Relaxed surfaces of Hg5Se4S (R3m)

Miller indices refer to the conventional cell with roughly a = 4.3 Å, c = 53.2 Å. A slab's termination, or an adsorbate's site, needn't be the most stable one. Unless it was free, the lattice is the bulk crystal's, which may come from another functional.

A (10-11) slab (15 Hg, 3 S and 12 Se atoms), relaxed in r2SCAN+rVV10 with the first 10 atoms held:
30
Lattice="4.3067 0 0 -2.1534 17.6593 0 0 0 24.7327" pbc="T T F"
Hg 2.153 6.799 10.79
Se 2.153 4.154 10.977
Hg 0 14.026 11.527
Se 0 11.379 11.714
Hg 0 3.318 12.282
S 0 0.77 12.462
Hg 2.153 10.544 13.019
Se 2.153 7.897 13.206
Hg 2.153 0.123 13.754
Se 0 15.12 13.942
Se -0.006 3.667 6.957
Se 2.019 10.968 7.604
Hg -0.011 5.84 8.025
Hg 2.14 2.978 8.497
S 2.195 0.469 8.71
Hg 2.069 13.163 8.7
Hg -0.168 10.597 9.215
Se -0.003 7.805 9.501
Hg 0.047 0.375 9.94
Se 2.148 15.052 10.236
Se -0.446 4.559 14.639
Hg 0.045 7.26 14.782
Se 1.362 11.709 15.276
Hg 2.269 14.181 15.392
Hg 1.285 3.019 15.504
S 2.766 1.225 16.034
Hg 2.759 9.941 16.404
Se 0.217 8.341 17.101
Hg -0.42 16.891 17.076
Se 1.909 15.481 17.669
